Relaxed surfaces of Ca4Se3Te (R3m)

Miller indices refer to the conventional cell with roughly a = 4.7 Å, c = 46.5 Å. A slab's termination, or an adsorbate's site, needn't be the most stable one. Unless it was free, the lattice is the bulk crystal's, which may come from another functional.

A (11-20) slab (20 Ca, 15 Se and 5 Te atoms), relaxed in r2SCAN+rVV10:
40
Lattice="8.1261 0 0 2.7087 15.4534 0 0 0 24.4032" pbc="T T F"
Te 2.879 1.073 7.04
Se 2.643 12.668 7.53
Ca 2.875 15.39 7.463
Se 5.357 5.196 7.618
Se 8.028 8.936 7.599
Ca 5.49 7.919 7.84
Ca 8.229 11.655 7.821
Ca 2.934 3.96 7.88
Ca 4.009 0.093 9.675
Te 6.807 1.266 9.706
Ca 6.769 4.32 9.856
Se 1.357 5.172 9.869
Ca 9.407 8.021 9.856
Se 3.954 8.994 9.922
Ca 3.957 11.828 9.859
Se 6.664 12.728 9.891
Ca 8.088 0.107 12.202
Te 2.769 1.283 12.202
Ca 2.732 4.344 12.202
Se 5.431 5.236 12.202
Ca 5.37 8.073 12.202
Se 8.071 8.96 12.202
Ca 8.041 11.802 12.202
Se 2.602 12.736 12.202
Ca 6.769 4.32 14.547
Se 1.357 5.172 14.535
Ca 9.407 8.021 14.548
Se 3.954 8.994 14.481
Ca 3.957 11.828 14.545
Se 6.664 12.728 14.512
Ca 4.009 0.093 14.728
Te 6.807 1.266 14.697
Ca 2.934 3.96 16.524
Ca 5.49 7.919 16.563
Ca 8.229 11.655 16.582
Se 5.357 5.196 16.786
Se 8.028 8.936 16.804
Se 2.643 12.668 16.873
Ca 2.875 15.39 16.94
Te 2.879 1.073 17.364

A (1 0 -1 16) slab (20 Ca, 15 Se and 5 Te atoms), relaxed in r2SCAN+rVV10 with the first 8 atoms held:
40
Lattice="4.6916 0 0 0 26.6155 0 0 0 24.8226" pbc="T T F"
Ca 0 0.446 12.228
Se 2.346 2.065 12.291
Te 2.346 21.986 12.348
Ca 0 7.013 12.351
Se 2.346 8.628 12.419
Ca 0 13.575 12.479
Se 2.346 15.192 12.545
Ca 0 20.147 12.594
Te 2.346 14.895 7.404
Se 2.346 2.171 7.747
Ca 0 13.146 7.75
Se 2.346 22.085 7.678
Se 2.346 9.003 7.753
Ca 0 0.771 7.952
Ca 0 7.567 8.063
Ca 0 20.685 8.051
Se 0 5.474 9.943
Ca 2.346 23.793 9.862
Se 0 25.404 9.942
Ca 2.346 3.831 9.999
Ca 2.346 16.493 9.988
Te 0 18.433 10.071
Ca 2.346 10.364 10.223
Se 0 11.901 10.237
Se 0 5.198 14.442
Ca 2.346 3.739 14.55
Se 0 11.765 14.74
Ca 2.346 16.858 14.845
Ca 2.346 10.083 14.876
Se 0 18.493 14.889
Ca 2.346 23.688 14.94
Te 0 25.681 15.004
Ca 0 13.741 16.729
Ca 0 6.659 16.85
Se 2.346 8.136 16.909
Ca 0 20.48 16.85
Se 2.346 15.142 17.048
Ca 0 1.246 17.106
Se 2.346 21.899 17.066
Te 2.346 3.012 17.544

A (11-23) slab (20 Ca, 15 Se and 5 Te atoms), relaxed in r2SCAN+rVV10 with the first 16 atoms held:
40
Lattice="8.1261 0 0 -1.3544 15.6305 0 0 0 26.1593" pbc="T T F"
Ca 4.063 10.536 10.943
Se 6.772 11.411 11.075
Ca 6.772 14.216 11.501
Te 1.354 15.47 11.692
Ca 2.709 2.849 12.148
Se 5.417 3.729 12.282
Ca 5.417 6.52 12.706
Se 0 7.393 12.838
Ca 0 10.184 13.262
Se 2.709 11.059 13.395
Ca 2.709 13.863 13.82
Te 5.417 15.118 14.011
Ca 6.772 2.497 14.468
Se 1.354 3.377 14.601
Ca 1.354 6.168 15.025
Se 4.063 7.04 15.157
Se 5.592 4.466 7.948
Ca 3.204 5.754 8.325
Se 1.07 7.968 8.482
Se 2.735 11.874 8.893
Ca 0.323 10.639 8.951
Te 5.715 15.575 9.016
Ca 7.059 6.349 9.333
Ca 2.945 14.568 9.27
Ca 6.816 2.817 9.867
Se 1.272 4.441 10.134
Se 4.587 7.669 10.271
Ca 1.94 7.102 11.028
Se 6.533 10.903 15.334
Ca 3.936 9.85 15.671
Ca 3.003 1.91 16.368
Ca 6.813 13.502 16.356
Te 1.614 14.535 16.615
Se 5.433 3.025 16.849
Ca 5.579 5.765 17.122
Se -0.188 7.075 17.176
Ca -0.404 9.894 17.743
Se 2.345 10.219 17.885
Ca 3.2 12.663 18.598
Te 6.145 12.411 19.065

A (1 0 -1 10) slab (16 Ca, 12 Se and 4 Te atoms), relaxed in r2SCAN+rVV10 with the first 14 atoms held:
32
Lattice="4.6916 0 0 0 20.5484 0 0 0 26.2536" pbc="T T F"
Ca 0 9.831 10.763
Te 2.346 11.678 10.945
Se 0 1.338 11.003
Ca 0 16.646 11.994
Ca 2.346 6.14 12.198
Se 2.346 18.207 12.427
Se 0 7.698 12.632
Ca 0 2.46 13.621
Ca 2.346 12.509 13.819
Te 0 14.356 14.001
Se 2.346 4.016 14.058
Ca 2.346 19.324 15.05
Ca 0 8.818 15.253
Se 0 0.337 15.482
Te 0 9.181 7.749
Ca 2.346 7.474 7.943
Ca 0 18.304 8.01
Se 2.346 19.699 7.95
Se 0 15.755 9.233
Se 2.346 5.061 9.384
Ca 0 3.574 9.486
Ca 2.346 14.344 9.813
Ca 2.346 20.396 10.7
Se 2.346 10.353 15.502
Ca 2.346 5.133 16.875
Se 0 6.657 16.884
Ca 0 15.534 17.047
Te 2.346 17.366 17.263
Ca 2.346 11.681 17.998
Ca 0 1.446 18.068
Se 0 13.015 18.301
Se 2.346 2.782 18.423
